Relaxed structures: P42/mnm IrO2(100) on Fd-3m MgSc2S4(110)

6 cells of IrO2(100) on 1 of MgSc2S4(110), with [01-2] along [1-10]; the film is strained by −2.8% and −2.9% in the plane and +3.8% along its normal. The learned potential PET-MAD placed the film on the substrate, for up to three pairs of terminations. DFT then relaxed up to 6 Å on each side of the interface, with the rest of the substrate held and the rest of the film rigid, and the same atoms of each slab alone.

The interface (36 Ir, 10 Mg, 72 O, 40 S and 20 Sc atoms), relaxed in r2SCAN+rVV10:
178
Lattice="7.5195 0 0 0 10.6342 0 0 0 46.08" pbc="T T F"
S 3.776 6.367 6.541
S 3.757 1.553 6.878
Sc 3.76 4.106 7.061
Mg 3.76 7.926 8.371
S 1.801 9.395 8.617
S 5.714 9.401 8.622
Sc 2.06 1.17 8.719
Sc 5.458 1.175 8.719
S 1.918 3.827 8.673
S 5.599 3.829 8.679
Mg -0.001 5.178 8.945
S 0.001 1.29 10.271
Sc 0 9.346 10.384
S 3.757 1.477 10.492
Sc 3.76 4.069 10.571
S 3.759 6.582 10.593
S 7.518 6.778 10.631
Mg 3.76 0 12.381
Mg 0 2.659 12.381
S 1.991 4.066 12.381
S 5.529 4.066 12.381
Sc 1.88 6.646 12.381
Sc 5.64 6.646 12.381
S 1.769 9.226 12.381
S 5.751 9.226 12.381
S 3.76 6.568 14.15
S 0 6.725 14.15
Sc 3.76 3.988 14.261
Sc 0 9.305 14.261
S 0 1.251 14.372
S 3.76 1.408 14.372
Sc 1.88 1.329 16.141
Sc 5.64 1.329 16.141
S 1.991 3.909 16.141
S 5.529 3.909 16.141
Mg 0 5.317 16.141
Mg 3.76 7.976 16.141
S 1.769 9.383 16.141
S 5.751 9.383 16.141
S 0 1.251 17.91
S 3.76 1.408 17.91
Sc 3.76 3.988 18.021
Sc 0 9.305 18.021
S 3.76 6.568 18.132
S 0 6.725 18.132
S 1.873 4.12 19.765
S 5.772 9.21 19.818
Mg 7.494 2.627 19.913
S 5.493 4.052 19.883
Sc 5.597 6.638 19.95
Sc 1.862 6.678 19.938
Mg 3.736 10.55 19.851
S 1.715 9.224 19.982
Sc 3.573 4.049 21.598
S 3.39 1.503 21.669
S 3.685 6.55 21.727
S 7.484 6.739 21.787
Sc 7.434 9.284 21.84
S 0.123 1.234 21.954
S 5.304 9.512 22.914
Sc 5.41 1.345 23.003
S 5.378 3.839 23.386
S 1.763 3.922 23.575
Sc 1.858 1.353 23.927
Mg 7.233 5.352 23.863
Mg 3.593 8.901 24.408
S 1.251 9.508 24.47
Sc 3.598 4.968 24.87
S 4.104 0.804 24.981
S 5.276 7.014 25.157
O 2.032 6.357 25.587
O 6.927 4.866 25.814
O 1.472 1.659 25.904
O 6.528 10.383 26.004
O 4.03 3.527 26.116
O 3.91 8.911 26.323
Ir 0.807 10.544 26.677
Ir 3.325 1.783 26.821
Ir 3.53 7.04 26.805
Ir 5.817 8.804 26.839
Ir 5.899 3.572 26.88
Ir 1.001 5.246 26.864
O 2.586 0.13 27.604
O 0.15 8.885 27.555
O 5.111 1.942 27.694
O 2.76 5.405 27.696
O 0.144 3.687 27.757
O 5.098 7.33 27.92
O 0.131 0.979 28.304
O 0.119 6.304 28.271
O 2.581 8.045 28.306
O 2.618 2.776 28.378
O 5.183 4.515 28.404
O 5.173 9.879 28.351
Ir 5.863 0.875 29.143
Ir 0.839 7.945 29.114
Ir 3.331 9.726 29.102
Ir 0.855 2.622 29.178
Ir 3.375 4.386 29.2
Ir 5.887 6.159 29.212
O 4.075 0.706 29.99
O 6.603 2.468 30.028
O 1.591 4.247 30.034
O 6.615 7.787 30.041
O 1.563 9.57 29.976
O 4.12 5.995 30.069
O 1.581 1.576 30.645
O 1.572 6.918 30.632
O 4.071 8.696 30.623
O 6.586 10.458 30.629
O 4.088 3.347 30.678
O 6.619 5.104 30.654
Ir 3.354 1.727 31.5
Ir 5.867 3.499 31.506
Ir 0.854 5.283 31.503
Ir 3.35 7.066 31.493
Ir 5.852 8.834 31.489
Ir 0.844 10.594 31.487
O 2.627 0.107 32.338
O 5.133 1.879 32.338
O 0.12 3.651 32.338
O 2.627 5.424 32.338
O 5.133 7.196 32.338
O 0.12 8.969 32.338
O 0.119 0.996 32.991
O 2.626 2.768 32.991
O 5.133 4.541 32.991
O 0.119 6.313 32.991
O 2.626 8.085 32.991
O 5.133 9.858 32.991
Ir 5.859 0.857 33.826
Ir 0.846 2.63 33.826
Ir 3.353 4.402 33.826
Ir 5.859 6.175 33.826
Ir 0.846 7.947 33.826
Ir 3.353 9.719 33.826
O 4.076 0.717 34.667
O 6.582 2.489 34.667
O 1.569 4.262 34.667
O 4.076 6.034 34.667
O 6.582 7.806 34.667
O 1.569 9.579 34.667
O 1.569 1.608 35.319
O 4.075 3.38 35.319
O 6.582 5.153 35.319
O 1.569 6.925 35.319
O 4.075 8.697 35.319
O 6.582 10.47 35.319
Ir 3.354 1.742 36.164
Ir 5.86 3.514 36.164
Ir 0.847 5.286 36.164
Ir 3.354 7.059 36.164
Ir 5.86 8.831 36.164
Ir 0.847 10.603 36.164
O 2.657 0.067 36.962
O 5.163 1.84 36.962
O 0.15 3.612 36.962
O 2.657 5.385 36.962
O 5.163 7.157 36.962
O 0.15 8.929 36.962
O 0.12 0.995 37.65
O 2.627 2.768 37.65
O 5.133 4.54 37.65
O 0.12 6.312 37.65
O 2.627 8.085 37.65
O 5.133 9.857 37.65
Ir 5.836 0.891 38.499
Ir 0.823 2.663 38.499
Ir 3.329 4.435 38.499
Ir 5.836 6.208 38.499
Ir 0.823 7.98 38.499
Ir 3.329 9.752 38.499
O 4.268 0.449 39.525
O 6.774 2.222 39.525
O 1.761 3.994 39.525
O 4.268 5.766 39.525
O 6.774 7.539 39.525
O 1.761 9.311 39.525

The strained slab of P42/mnm IrO2(100) alone (36 Ir and 72 O atoms), relaxed in r2SCAN+rVV10:
108
Lattice="7.5195 0 0 0 10.6342 0 0 0 26.88" pbc="T T F"
O 1.672 1.424 6.678
O 4.179 3.196 6.679
O 6.685 4.969 6.679
O 1.673 6.741 6.679
O 4.179 8.514 6.678
O 6.685 10.286 6.678
Ir 3.33 1.739 7.6
Ir 5.837 3.512 7.599
Ir 0.824 5.284 7.6
Ir 3.33 7.057 7.599
Ir 5.837 8.829 7.599
Ir 0.823 10.601 7.599
O 2.652 0.04 8.407
O 5.159 1.812 8.407
O 0.146 3.585 8.408
O 2.653 5.357 8.407
O 5.16 7.13 8.408
O 0.146 8.902 8.407
O 0.18 0.884 9.2
O 2.686 2.656 9.2
O 5.193 4.428 9.2
O 0.179 6.201 9.2
O 2.686 7.973 9.2
O 5.193 9.745 9.2
Ir 5.854 0.834 9.93
Ir 0.841 2.606 9.931
Ir 3.348 4.379 9.93
Ir 5.854 6.151 9.931
Ir 0.842 7.923 9.93
Ir 3.348 9.696 9.93
O 4.067 0.701 10.777
O 6.573 2.473 10.777
O 1.56 4.246 10.777
O 4.066 6.018 10.777
O 6.573 7.79 10.776
O 1.56 9.563 10.777
O 1.564 1.581 11.443
O 4.071 3.353 11.443
O 6.577 5.126 11.443
O 1.564 6.898 11.443
O 4.07 8.67 11.443
O 6.577 10.443 11.443
Ir 3.348 1.719 12.277
Ir 5.854 3.491 12.277
Ir 0.841 5.263 12.278
Ir 3.348 7.036 12.277
Ir 5.854 8.808 12.277
Ir 0.841 10.581 12.277
O 2.623 0.087 13.115
O 5.129 1.859 13.115
O 0.116 3.631 13.115
O 2.623 5.404 13.115
O 5.129 7.176 13.115
O 0.116 8.949 13.115
O 0.116 0.976 13.768
O 2.622 2.748 13.768
O 5.129 4.521 13.768
O 0.116 6.293 13.768
O 2.622 8.066 13.768
O 5.129 9.838 13.768
Ir 5.855 0.838 14.603
Ir 0.842 2.61 14.603
Ir 3.349 4.382 14.603
Ir 5.855 6.155 14.603
Ir 0.842 7.927 14.603
Ir 3.349 9.699 14.603
O 4.072 0.697 15.444
O 6.579 2.469 15.444
O 1.565 4.242 15.444
O 4.072 6.014 15.444
O 6.579 7.786 15.444
O 1.565 9.559 15.444
O 1.565 1.588 16.096
O 4.071 3.36 16.096
O 6.578 5.133 16.096
O 1.565 6.905 16.096
O 4.071 8.678 16.096
O 6.578 10.45 16.096
Ir 3.35 1.722 16.941
Ir 5.856 3.494 16.941
Ir 0.843 5.266 16.941
Ir 3.35 7.039 16.941
Ir 5.856 8.811 16.941
Ir 0.843 10.583 16.941
O 2.653 0.048 17.738
O 5.159 1.82 17.738
O 0.146 3.592 17.738
O 2.653 5.365 17.738
O 5.159 7.137 17.738
O 0.146 8.909 17.738
O 0.116 0.975 18.426
O 2.623 2.748 18.426
O 5.129 4.52 18.426
O 0.116 6.293 18.426
O 2.623 8.065 18.426
O 5.129 9.837 18.426
Ir 5.832 0.871 19.275
Ir 0.819 2.643 19.275
Ir 3.325 4.415 19.275
Ir 5.832 6.188 19.275
Ir 0.819 7.96 19.275
Ir 3.325 9.732 19.275
O 4.264 0.429 20.302
O 6.77 2.202 20.302
O 1.757 3.974 20.302
O 4.264 5.747 20.302
O 6.77 7.519 20.302
O 1.757 9.291 20.302
